Relaxed structures from a DFT study of the aqueous cleavage of the Si-O bond of Si(OSiH3)(OH)2-OSiH3 (a cluster model of SiO2) by HF with HCl; 3 further explicit waters, its parts already together

They can include metastable forms and fragments. Learned potentials proposed many of the starting structures.

The reactants' complex (1 Cl, 1 F, 16 H, 7 O and 3 Si atoms, singlet), relaxed in B3LYP-D4 in a continuum of water:
28
pbc="F F F"
O 1.627 0.572 0.632
Si 0.251 1.386 0.208
O -0.839 1.423 1.407
O -0.297 0.583 -1.083
Si -0.188 0.301 -2.706
O 0.63 2.913 -0.159
Si 0.189 4.48 -0.427
F -0.061 -2.766 -1.246
Cl -1.824 -1.243 2.576
O -2.177 -2.224 -0.308
O 0.898 -2.73 2.654
O 1.768 -2.033 0.4
H 2.141 0.873 1.398
H -1.161 0.571 1.797
H 1.08 -0.398 -3.015
H -1.346 -0.528 -3.103
H -0.225 1.597 -3.426
H -0.623 4.559 -1.664
H 1.426 5.276 -0.58
H -0.601 4.98 0.723
H 1.426 -2.369 1.334
H -1.005 -2.511 -0.833
H -2.594 -1.498 -0.802
H -2.07 -1.889 0.625
H 0.005 -2.304 2.703
H 0.736 -3.685 2.728
H 1.081 -2.312 -0.279
H 1.754 -1.025 0.446

The products' complex (1 Cl, 1 F, 16 H, 7 O and 3 Si atoms, singlet), relaxed in B3LYP-D4 in a continuum of water:
28
pbc="F F F"
O -0.472 0.136 2.104
Si 0.126 1.47 1.393
O 1.109 1.174 0.139
O -1.082 2.409 0.916
Si -2.271 2.856 -0.139
O 2.855 -0.819 0.165
Si 3.57 -1.373 -1.236
F 0.937 2.296 2.509
Cl 0.827 -2.616 1.575
O -1.155 -1.928 -0.633
O -0.091 -0.097 -2.03
O -2.829 -0.682 0.836
H -0.003 -0.735 2.027
H 1.834 0.488 0.188
H -2.053 4.274 -0.504
H -3.581 2.7 0.531
H -2.209 2.005 -1.35
H 2.584 -2.104 -2.068
H 4.704 -2.274 -0.917
H 4.057 -0.169 -1.944
H 0.347 0.476 -1.359
H -2.177 -0.363 1.498
H -0.464 -2.22 0.034
H -0.722 -1.189 -1.227
H -0.781 0.459 -2.427
H 2.292 -1.466 0.669
H -1.897 -1.471 -0.077
H -3.456 -1.237 1.326

An intermediate (1 Cl, 1 F, 16 H, 7 O and 3 Si atoms, singlet), relaxed in B3LYP-D4 in a continuum of water:
28
pbc="F F F"
O 0.969 1.883 -0.355
Si -0.286 1.052 0.391
O 0.062 -0.086 1.61
O -0.169 -0.248 -0.79
Si -1.408 -0.839 -1.719
O -1.863 1.332 -0.05
Si -3.113 2.287 0.432
F -0.372 2.267 1.62
Cl 2.526 -3.567 0.787
O -0.149 -2.53 1.476
O 3.41 0.753 -0.782
O 2.078 -1.358 -1.19
H 1.163 2.728 0.08
H 0.096 0.262 2.515
H -0.821 -1.977 -2.472
H -2.532 -1.35 -0.901
H -1.906 0.159 -2.695
H -4.266 1.961 -0.44
H -2.78 3.725 0.279
H -3.48 2.017 1.844
H -0.06 -1.453 1.541
H 3.837 1.11 -1.577
H -0.429 -2.875 2.343
H 0.773 -2.923 1.273
H 2.577 1.276 -0.663
H 2.263 -2.083 -0.513
H 1.144 -0.949 -1
H 2.738 -0.573 -1.044

An intermediate (1 Cl, 1 F, 16 H, 7 O and 3 Si atoms, singlet), relaxed in B3LYP-D4 in a continuum of water:
28
pbc="F F F"
O 0.372 0.637 1.538
Si 0.728 -0.618 0.522
O 1.148 -0.304 -1.057
O 0.327 -2.165 0.901
Si 1.065 -3.518 1.495
O -1.141 -0.525 -0.157
Si -2.034 -1.871 -0.674
F 2.307 -0.714 1.074
Cl -2.489 1.909 0.857
O -0.388 3.297 -0.834
O 1.609 2.986 0.725
O 0.018 1.575 -2.631
H -0.53 1.019 1.542
H 2.105 -0.289 -1.218
H 0.055 -4.6 1.478
H 2.218 -3.897 0.645
H 1.526 -3.286 2.885
H -2.504 -2.669 0.476
H -1.172 -2.657 -1.575
H -3.19 -1.304 -1.404
H 1.301 2.17 1.182
H -1.662 0.312 0.056
H -0.234 2.611 -1.613
H -1.146 2.925 -0.292
H 1.699 3.66 1.417
H 0.442 3.246 -0.218
H -0.815 1.255 -3.013
H 0.384 0.815 -2.108

An intermediate (1 Cl, 1 F, 16 H, 7 O and 3 Si atoms, singlet), relaxed in B3LYP-D4 in a continuum of water:
28
pbc="F F F"
O 0.243 -1.02 -0.442
Si -1.046 -0.036 0.501
O -0.322 1.361 -0.091
O -2.176 -0.803 -0.418
Si -3.817 -0.73 -0.572
O -0.432 -0.723 1.866
Si -0.708 -0.592 3.487
F -2.214 0.873 1.356
Cl 0.306 -0.862 -3.425
O 2.798 -0.7 0.405
O 2.182 1.659 -0.602
O 2.337 1.42 -3.111
H 1.181 -0.978 -0.116
H -0.746 2.183 0.202
H -4.252 0.634 -0.961
H -4.192 -1.686 -1.64
H -4.485 -1.12 0.692
H -0.49 0.8 3.949
H -2.088 -1.015 3.826
H 0.259 -1.488 4.162
H 3.492 -1.237 -0.014
H 0.257 -0.951 -1.449
H 1.179 1.595 -0.412
H 2.564 0.821 -0.201
H 1.715 0.666 -3.301
H 2.293 1.577 -1.639
H 2.952 -0.768 1.362
H 3.21 1.12 -3.412

An intermediate (1 Cl, 1 F, 16 H, 7 O and 3 Si atoms, singlet), relaxed in B3LYP-D4 in a continuum of water:
28
pbc="F F F"
O 0.83 0.77 0.24
Si -0.875 0.695 0.38
O -1.805 1.541 -0.688
O -1.486 -0.418 1.426
Si -1.877 -0.53 3.027
O -0.811 -0.662 -0.869
Si -1.01 -2.317 -0.544
F -0.82 1.935 1.52
Cl 2.455 -0.153 -3.874
O 2.289 -0.861 -0.911
O 2.288 2.424 1.53
O -0.519 -0.022 -3.243
H 1.451 0.066 -0.276
H -2.032 2.439 -0.404
H -2.319 -1.923 3.262
H -0.695 -0.23 3.87
H -2.976 0.408 3.358
H -0.662 -2.969 -1.825
H -2.413 -2.606 -0.191
H -0.077 -2.732 0.519
H 3.186 2.073 1.65
H -0.823 0.891 -3.374
H 3.184 -0.818 -0.538
H 2.389 -0.637 -1.879
H 1.39 1.437 0.784
H 1.963 2.596 2.429
H -0.674 -0.372 -1.892
H 0.449 -0.024 -3.489
